Relaxed structures: amorphous Sb55Ge9Se28Te8

A learned potential made each cell by melting and quenching, and DFT then relaxed it at 0 K.

A cell of the glass, with its volume free (Ge9Sb54Se28Te8), relaxed in r2SCAN+rVV10:
99
Lattice="14.5952 0 0 0 14.5952 0 0 0 14.5952" pbc="T T T"
Se 5.279 11.087 0.253
Se 11.073 8.891 0.37
Sb 8.832 2.384 0.675
Sb 0.138 5.31 0.793
Sb 13.719 11.453 0.83
Te 10.987 4.245 1.059
Sb 1.983 11.05 1.052
Se 3.099 2.524 1.196
Sb 14.519 14.188 1.193
Sb 11.832 0.635 1.253
Sb 6.838 4.107 1.828
Sb 10.255 12.886 1.758
Sb 7.414 10.588 1.851
Se 6.195 14.468 1.891
Sb 8.496 6.464 2.288
Ge 8.513 0.297 2.441
Se 0.127 7.368 2.44
Sb 2.454 8.52 2.448
Sb 0.996 3.18 2.616
Sb 6.148 8.077 2.552
Sb 11.682 8.361 2.96
Sb 13.399 10.599 3.528
Sb 0.053 0.607 3.939
Se 9.615 9.709 3.928
Sb 12.369 4.136 3.964
Sb 11.804 1.277 4.069
Sb 4.122 5.918 4.129
Sb 5.834 11.501 4.133
Se 3.277 14.409 4.154
Sb 10.849 11.996 4.434
Sb 4.551 2.087 4.635
Sb 9.555 4.634 4.643
Te 7.842 0.736 4.942
Sb 2.253 3.953 5.105
Se 6.288 4.712 5.123
Te 2.005 9.306 5.158
Sb 6.517 8.929 5.295
Sb 0.295 6.798 5.801
Sb 7.918 12.623 5.772
Se 0.081 13.014 5.786
Te 12.531 8.381 6.149
Ge 2.329 13.821 6.263
Sb 4.109 7.743 6.371
Se 13.451 4.111 6.481
Sb 9.507 6.894 6.485
Se 9.84 2.806 6.805
Se 3.728 12.196 7.236
Se 11.37 13.816 7.164
Sb 6.925 5.896 7.421
Se 1.988 1.2 7.533
Sb 4.569 1.754 7.545
Ge 13.703 0.068 7.607
Se 9.628 10.368 7.882
Sb 13.747 10.357 7.935
Ge 11.603 3.942 7.986
Te 3.95 4.462 8.213
Se 1.11 6.936 8.214
Sb 7.712 3.277 8.417
Ge 11.534 11.797 8.477
Se 10.767 6.068 8.66
Se 5.811 9.823 8.76
Sb 7.084 13.627 8.778
Sb 1.213 4.355 9.112
Se 0.004 13.013 9.308
Sb 9.921 0.592 9.505
Sb 4.246 13.374 9.547
Sb 7.929 11.019 9.743
Te 12.34 2.287 9.916
Se 13.177 8.75 9.929
Se 2.204 9.779 10.054
Sb 7.783 7.422 10.25
Sb 8.648 4.659 10.755
Sb 5.027 6.68 10.821
Sb 4.471 10.775 10.849
Se 2.403 2.319 10.965
Sb 10.813 12.709 10.957
Sb 5.764 3.917 11.308
Se 0.987 5.757 11.3
Sb 0.194 14.557 11.398
Ge 7.324 14.289 11.521
Se 8.77 1.617 11.688
Sb 11.761 6.241 11.884
Sb 13.025 10.307 11.979
Ge 1.109 10.638 12.008
Ge 1.57 3.807 12.54
Se 12.424 14.019 12.508
Se 1.87 12.842 12.577
Te 5.009 0.196 12.725
Sb 7.779 8.935 12.795
Sb 11.822 3.5 12.916
Te 8.548 12.867 13.451
Se 14.241 2.689 13.607
Sb 5.428 7.453 13.642
Sb 6.93 5.032 13.718
Sb 13.224 7.926 13.669
Se 2.249 9.34 13.681
Sb 9.433 6.811 13.935
Ge 6.178 13.235 14.459
Sb 2.969 4.822 14.58

A cell of the glass, with its volume free (Ge9Sb56Se28Te8), relaxed in r2SCAN+rVV10:
101
Lattice="14.6695 0 0 0 14.6695 0 0 0 14.6695" pbc="T T T"
Se 6.911 6.773 0.025
Se 10.719 7.93 0.242
Sb 11.763 1.857 0.402
Se 1.293 4.609 0.383
Sb 12.719 4.481 0.959
Sb 3.775 4.643 0.952
Ge 8.006 4.873 1.013
Sb 7.29 10.386 1.122
Te 3.685 10.725 1.109
Se 4.021 2.066 1.219
Ge 10.374 5.715 1.193
Sb 13.861 7.823 1.251
Sb 11.285 12.138 1.376
Se 7.363 12.992 1.42
Se 1.776 7.753 1.747
Sb 4.186 13.35 2.081
Sb 13.8 0.764 2.178
Sb 9.867 9.871 2.476
Sb 13.866 11.522 2.683
Se 6.622 4.375 2.917
Se 1.798 13.859 3.013
Se 10.255 2.417 3.329
Sb 2.352 9.684 3.357
Sb 1.234 2.436 3.455
Se 10.481 6.226 3.572
Sb 12.783 9.02 3.661
Sb 12.086 4.159 3.825
Ge 7.382 12.942 3.823
Sb 0.735 5.317 3.859
Se 6.501 8.149 3.924
Sb 11.759 0.277 4.238
Sb 5.101 1.252 4.412
Te 3.529 5.499 4.367
Se 7.638 0.556 4.471
Ge 4.212 8.094 4.603
Sb 4.94 12.085 4.579
Te 9.413 11.651 4.722
Sb 8.019 4.134 5.118
Se 13.456 12.613 5.128
Sb 1.317 13.385 5.59
Sb 0.297 8.323 5.682
Sb 9.397 8.322 5.83
Ge 0.666 1.352 5.852
Sb 7.132 6.635 6.222
Se 4.427 14.083 6.165
Se 0.018 5.764 6.331
Sb 12.765 1.852 6.438
Sb 5.615 3.153 6.537
Se 11.445 6.921 6.856
Sb 6.561 10.576 7.091
Sb 2.17 10.274 7.158
Sb 4.44 8.478 7.309
Sb 12.829 9.141 7.564
Te 2.206 2.392 7.703
Sb 7.066 0.985 7.808
Se 10.005 13.449 7.775
Sb 9.438 2.59 7.902
Se 8.723 9.49 8.101
Sb 12.034 0.099 8.724
Sb 8.286 5.088 8.795
Se 0.911 13.623 8.78
Sb 2.65 5.999 8.993
Ge 10.741 6.072 9.087
Te 12.805 4.488 9.414
Sb 14.494 7.72 9.394
Se 4.031 12.519 9.417
Ge 0.586 1.258 9.572
Se 4.814 4.729 9.722
Sb 13.469 12.348 9.654
Sb 1.23 10.175 9.849
Sb 6.584 11.845 9.784
Sb 9.812 12.063 9.963
Se 5.973 1.489 10.186
Te 10.835 8.321 10.485
Sb 3.425 8.414 10.503
Sb 10.371 1.953 10.603
Se 6.777 7.707 10.815
Ge 6.875 14.195 11.175
Se 2.518 1.123 11.348
Sb 1.682 4.725 11.5
Ge 3.452 13.506 11.506
Sb 8.103 3.724 11.556
Sb 13.193 7.941 11.937
Sb 5.846 9.935 11.893
Sb 9.443 14.193 11.893
Sb 13.488 4.911 12.135
Sb 5.442 5.647 12.161
Sb 12.999 13.333 12.422
Sb 13.232 1.816 12.547
Se 2.078 11.941 12.603
Se 10.002 5.167 12.662
Sb 2.816 6.946 12.905
Sb 8.882 7.564 12.898
Se 5.343 13.703 12.976
Te 8.331 10.809 13.202
Sb 4.976 2.64 13.563
Sb 12.101 10.754 13.604
Sb 1.205 1.507 13.673
Sb 0.591 13.335 14.241
Te 7.725 2.534 14.362
Se 14.44 10.041 14.553

A cell of the glass, with its volume free (Ge9Sb54Se28Te8), relaxed in r2SCAN+rVV10:
99
Lattice="14.5903 0 0 0 14.5903 0 0 0 14.5903" pbc="T T T"
Se 6.021 8.453 0.076
Se 14.174 12.486 0.255
Se 1.661 4.679 0.44
Sb 11.998 10.099 0.642
Sb 3.416 11.581 0.863
Se 4.859 3.058 1.081
Se 7.777 5.692 1.132
Ge 11.162 14.223 1.101
Se 1.838 0.788 1.312
Sb 0.163 8.44 1.376
Se 10.141 8.382 1.385
Sb 7.762 11.25 1.697
Sb 14.025 2.655 2.338
Sb 2.749 7.239 2.323
Sb 4.66 9.395 2.319
Sb 10.473 11.913 2.28
Te 9.118 0.863 2.352
Sb 0.667 13.05 2.546
Sb 6.917 3.733 2.588
Sb 3.811 1.365 2.875
Sb 11.5 4.01 2.975
Sb 12.967 0.099 3.218
Sb 6.972 13.558 3.228
Se 12.912 6.14 3.383
Sb 5.317 5.837 3.755
Te 13.719 10.582 3.809
Se 2.624 3.476 3.986
Sb 9.532 6.843 4.281
Se 7.029 7.724 4.347
Sb 3.073 10.009 4.922
Se 4.624 12.17 4.95
Ge 14.22 5.063 5.178
Sb 8.545 12.144 5.21
Se 2.195 14.437 5.178
Se 0.948 7.198 5.494
Te 6.445 1.627 5.555
Sb 0.748 2.069 5.571
Se 8.745 4.715 5.662
Sb 11.042 3.425 5.853
Sb 12.54 13.601 5.92
Sb 4.427 4.082 6.013
Sb 9.736 0.032 6.059
Sb 0.634 11.056 6.11
Te 10.06 8.592 6.459
Ge 2.918 6.358 6.649
Sb 4.502 8.521 6.926
Se 12.537 5.204 6.982
Sb 6.219 11.897 6.982
Sb 13.953 8.7 7.259
Ge 3.182 0.121 7.353
Se 13.368 0.963 7.427
Sb 7.923 7.073 7.695
Sb 5.863 0.078 7.802
Se 2.359 2.378 7.803
Se 5.744 4.969 8.46
Se 12.904 11.13 8.625
Se 1.785 13.061 8.564
Se 1.914 5.845 8.865
Sb 10.373 14.162 8.862
Sb 10.299 11.138 9.039
Sb 9.54 2.77 9.127
Sb 3.29 9.69 9.257
Sb 9.687 5.673 9.544
Sb 0.898 8.201 9.717
Te 7.433 9.085 9.716
Sb 0.351 0.56 9.808
Ge 4.172 5.778 10.026
Sb 4.788 2.239 10.08
Te 11.472 7.973 10.531
Se 13.346 2.735 10.623
Se 5.007 12.869 10.599
Ge 2.62 12.199 10.8
Sb 8.218 14.107 10.796
Sb 5.021 8.157 10.997
Sb 14.091 11.049 11.038
Sb 7.471 2.31 11.059
Te 13.164 13.674 11.404
Sb 10.973 2.931 11.643
Se 10.231 11.585 11.575
Se 3.905 4.095 11.73
Sb 7.942 5.753 11.814
Ge 4.545 0.252 11.951
Se 13.943 5.58 12.295
Ge 11.892 10.05 12.332
Te 1.993 14.45 12.423
Sb 9.556 8.048 12.587
Sb 10.12 0.371 12.85
Se 2.591 7.674 12.848
Sb 0.438 3.278 12.931
Sb 5.063 10.509 13.268
Sb 7.412 12.145 13.586
Ge 0.662 6.622 14.009
Sb 9.459 4.546 14.056
Sb 1.13 10.47 14.095
Sb 7.948 1.686 14.259
Sb 11.402 6.706 14.382
Sb 5.765 14.357 14.355
Se 13.108 2.291 14.481
Sb 4.122 6.31 14.527

A cell of the glass, with its volume free (Ge9Sb56Se28Te8), relaxed in r2SCAN+rVV10:
101
Lattice="14.6747 0 0 0 14.6747 0 0 0 14.6747" pbc="T T T"
Sb 6.132 4.069 0.141
Sb 10.374 7.196 0.177
Se 3.11 13.385 0.402
Se 6.963 14.353 0.536
Se 10.589 0.879 0.607
Sb 11.288 13.013 0.578
Ge 6.709 9.262 0.67
Se 8.663 4.126 0.816
Se 8.443 10.841 0.85
Sb 14.083 7.856 0.962
Sb 2.268 7.115 1.103
Se 4.519 10.06 1.071
Sb 12.456 5.612 1.64
Sb 5.255 6.266 1.77
Ge 8.682 0.413 2.041
Sb 13.513 1.89 2.151
Sb 5.108 2.372 2.326
Sb 13.575 13.588 2.316
Sb 1.648 4.659 2.449
Sb 7.628 7.655 2.632
Te 12.928 10.05 3.21
Se 9.446 13.186 3.314
Se 11.268 2.598 3.4
Sb 7.624 2.231 3.721
Sb 0.924 10.79 3.736
Sb 6.305 12.657 3.721
Sb 2.325 0.098 3.868
Sb 4.216 4.637 3.91
Te 2.053 8.201 3.988
Se 0.366 2.297 4.205
Se 3.738 12.382 4.167
Ge 0.459 6.094 4.406
Sb 12.451 6.44 4.418
Sb 11.788 13.877 4.585
Sb 5.775 8.563 4.663
Sb 9.522 9.734 4.724
Sb 8.931 5.455 4.952
Ge 6.374 0.307 5.177
Sb 12.391 3.706 5.503
Sb 11.853 11.157 5.7
Sb 0.198 14.257 5.759
Sb 4.004 1.33 5.872
Sb 7.143 10.816 5.916
Sb 9.567 1.254 6.265
Sb 6.415 6.178 6.256
Se 1.297 5.155 6.492
Sb 10.191 7.56 6.578
Sb 0.923 11.597 6.571
Sb 3.809 11.691 7.025
Sb 9.984 3.966 7.178
Se 14.414 8.3 7.287
Se 7.37 0.453 7.401
Te 3.841 8.081 7.831
Se 3.831 14.235 7.793
Sb 11.582 0.229 8.107
Sb 13.957 5.216 8.132
Sb 1.117 1.161 8.173
Te 7.994 7.161 8.443
Te 10.407 12.369 8.448
Sb 13.54 10.483 8.54
Se 13.661 2.675 8.694
Ge 1.438 8.143 8.992
Sb 7.811 10.429 9.079
Sb 3.391 4.606 9.191
Ge 5.353 9.36 9.603
Sb 14.424 13.827 9.83
Sb 7.071 3.949 10.042
Sb 3.869 11.528 10.018
Sb 6.454 12.813 10.228
Sb 1.085 5.876 10.332
Te 11.506 8.765 10.331
Se 0.792 9.971 10.36
Te 10.671 1.442 10.471
Sb 2.218 2.461 10.786
Se 4.974 5.331 11.211
Sb 4.324 0.655 11.394
Sb 9.777 12.841 11.417
Se 8.872 5.022 11.539
Ge 5.143 7.826 11.558
Sb 9.238 9.971 11.628
Se 1.71 13.525 11.615
Sb 13.14 0.927 11.724
Se 6.652 2.013 11.714
Sb 11.692 6.057 12.438
Se 3.014 8.244 12.515
Ge 13.19 9.546 12.465
Se 6.409 11.639 12.602
Sb 12.42 12.84 12.572
Se 14.076 7.116 13.045
Sb 0.965 3.807 13.117
Sb 9.397 2.979 13.225
Te 7.019 7.484 13.374
Sb 3.447 10.756 13.41
Se 11.929 3.647 13.52
Se 3.018 5.043 13.928
Ge 8.24 12.659 13.9
Sb 0.673 13.251 14.081
Sb 3.824 1.085 14.268
Se 11.514 9.494 14.362
Se 0.985 10.66 14.443
Se 1.309 1.662 14.587

A cell of the glass, with its volume free (Ge9Sb54Se28Te8), relaxed in r2SCAN+rVV10:
99
Lattice="14.5647 0 0 0 14.5647 0 0 0 14.5647" pbc="T T T"
Sb 4.099 10.898 0.248
Te 6.144 4.15 0.426
Sb 0.256 2.766 0.535
Sb 9.383 12.719 0.526
Sb 6.022 1.364 0.813
Se 13.002 4.682 0.77
Sb 6.389 9.227 0.95
Se 10.3 10.32 1.421
Se 4.578 7.344 1.475
Sb 2.586 4.026 1.845
Se 0.362 12.491 1.909
Se 9.234 6.079 1.998
Ge 14.491 6.208 1.983
Sb 13.845 10.064 2.022
Sb 10.28 2.251 2.092
Sb 3.519 1.263 2.325
Te 11.906 13.721 2.693
Sb 4.008 12.454 2.759
Sb 8.129 3.958 3.011
Te 1.713 9.096 3.206
Se 12.648 7.419 3.311
Ge 11.623 11.128 3.278
Sb 9.391 0.02 3.7
Sb 13.651 1.933 3.673
Sb 9.217 8.001 3.733
Se 6.387 12.011 3.804
Sb 0.776 4.322 4.09
Sb 6.344 8.259 4.217
Sb 0.097 12.539 4.537
Se 0.983 0.453 4.724
Se 6.23 1.393 4.691
Sb 5.521 5.527 4.729
Sb 2.642 11.141 4.929
Se 10.214 11.189 5.232
Sb 14.364 7.51 5.299
Sb 9.909 3.964 5.352
Ge 6.097 13.69 5.465
Sb 3.123 6.861 5.753
Ge 4.001 1.711 6.021
Sb 12.289 2.554 6.126
Sb 10.406 6.764 6.101
Se 3.879 13.706 6.336
Sb 10.546 0.284 6.389
Sb 1.974 4.346 6.744
Ge 11.058 9.422 6.705
Se 13.542 9.603 6.729
Sb 6.846 9.376 6.797
Se 6.675 5.123 7.026
Sb 8.481 2.2 7.096
Se 7.627 13.245 7.247
Ge 8.051 7.064 7.333
Sb 13.954 5.459 7.528
Se 0.667 12.406 7.728
Sb 4.443 8.277 7.92
Sb 1.048 0.334 8.144
Se 5.079 2.279 8.242
Sb 0.973 7.588 8.613
Se 9.911 10.389 8.669
Sb 3.379 10.88 8.821
Sb 5.843 13.798 9.129
Se 13.263 0.567 9.289
Se 9.648 3.262 9.276
Sb 13.102 12.494 9.532
Se 11.671 7.121 9.626
Se 8.05 6.92 9.727
Sb 3.033 2.548 9.847
Sb 4.95 6.328 10.012
Ge 9.772 8.534 10.145
Sb 10.116 0.585 10.172
Se 2.306 5.969 10.271
Te 5.845 11.138 10.276
Se 2.594 14.51 10.282
Sb 13.833 8.984 10.445
Sb 7.158 3.318 10.723
Sb 14.134 4.902 11.167
Se 10.656 12.59 11.157
Te 1.937 10.233 11.251
Sb 7.449 0.386 11.356
Sb 11.182 5.289 11.535
Sb 0.33 12.668 11.89
Se 4.435 3.206 11.955
Sb 4.997 8.288 12.13
Sb 11.38 1.931 12.46
Se 0.628 2.955 12.502
Ge 13.93 7.247 12.499
Sb 9.652 9.183 12.72
Sb 7.845 11.927 12.787
Sb 4.63 0.598 12.952
Sb 8.421 4.083 13.231
Se 12.991 0.111 13.369
Sb 7.437 7.448 13.428
Te 13.208 10.879 13.393
Ge 11.464 12.83 13.4
Sb 3.509 6.418 13.817
Sb 11.517 7.093 13.762
Sb 9.14 1.256 14.139
Te 1.142 8.087 14.221
Se 5.775 12.826 14.267
Te 2.248 0.181 14.563

A cell of the glass, with its volume free (Ge9Sb56Se28Te8), relaxed in r2SCAN+rVV10:
101
Lattice="14.6067 0 0 0 14.6067 0 0 0 14.6067" pbc="T T T"
Sb 0.052 5.129 0.096
Te 3.478 12.723 0.197
Te 13.442 1.063 0.489
Sb 5.537 4.024 0.519
Se 8.69 0.977 0.702
Te 0.203 11.279 0.679
Se 10.991 12.442 0.724
Se 8.922 9.018 0.86
Ge 4.04 10.286 1.041
Sb 10.064 3.214 1.14
Se 5.555 7.183 1.449
Te 2.51 3.154 1.604
Ge 7.892 6.962 1.554
Se 11.436 6.158 1.759
Sb 13.859 7.171 1.977
Sb 14.205 3.203 2.159
Ge 12.725 11.593 2.171
Se 2.391 9.149 2.346
Sb 6.618 12.862 2.387
Se 5.923 10.387 2.502
Sb 10.755 14.221 2.65
Se 6.826 3.331 2.733
Sb 1.836 13.711 2.92
Sb 4.228 0.766 2.974
Ge 9.613 9.91 2.988
Se 11.988 9.602 3.257
Ge 9.028 12.296 3.503
Sb 3.824 7.215 3.616
Sb 8.771 6.17 3.93
Se 12.897 13.226 3.863
Sb 10.711 3.233 4.538
Sb 6.174 5.028 4.634
Se 5.589 13.74 4.665
Se 8.804 8.603 4.839
Sb 8.403 1.477 4.917
Sb 2.918 11.918 4.927
Sb 0.996 0.978 5.112
Sb 3.422 2.584 5.051
Te 1.359 5.988 5.184
Te 0.382 10.58 5.156
Se 4.431 8.727 5.663
Se 12.044 1.345 5.764
Se 9.446 12.132 5.843
Sb 13.032 5.509 6.301
Sb 7.13 3.243 6.742
Ge 7.112 11.855 6.801
Te 10.187 4.842 6.932
Sb 1.032 8.36 6.889
Sb 12.711 8.274 7.037
Sb 9.907 0.31 7.123
Sb 5.032 1.225 7.075
Sb 2.259 13.832 7.067
Sb 5.312 6.863 7.285
Sb 3.022 4.969 7.378
Sb 14.295 12.722 7.806
Sb 0.614 2.36 7.921
Se 7.759 9.673 7.888
Se 11.156 11.5 8.585
Se 7.729 13.484 8.726
Sb 10.662 2.761 8.849
Se 4.416 11.727 8.792
Sb 13.24 0.605 9.008
Sb 13.76 4.635 8.964
Se 4.487 2.731 9.211
Sb 2.66 9.884 9.42
Sb 1.51 6.187 9.486
Sb 9.668 7.129 9.492
Sb 12.521 7.731 9.893
Sb 4.638 7.821 9.944
Ge 2.325 2.067 10.008
Sb 6.439 10.108 10.028
Se 6.971 4.922 10.337
Ge 12.412 10.37 10.295
Sb 9.299 12.012 10.368
Sb 5.187 14.135 10.391
Sb 14.532 11.942 10.567
Sb 9.503 4.508 10.883
Sb 10.462 14.578 11.036
Se 2.618 14.498 11.073
Se 14.035 1.123 11.416
Se 8.521 8.459 11.502
Se 6.76 1.428 11.961
Sb 1.667 3.692 12.022
Sb 6.665 6.67 12.199
Sb 2.168 10.446 12.219
Sb 0.608 7.988 12.35
Se 11.364 10.846 12.381
Sb 5.226 12.077 12.473
Sb 12.749 13.413 12.461
Sb 12.661 4.995 12.62
Se 3.793 5.195 12.584
Ge 8.57 0.146 12.992
Sb 11.594 2.447 13.425
Se 4.313 9.044 13.525
Te 7.748 12.301 13.611
Sb 2.463 1.438 13.783
Sb 10.871 6.886 13.9
Sb 8.39 5.184 14.215
Sb 2.574 6.883 14.225
Sb 5.359 1.248 14.305
Sb 13.336 8.97 14.35
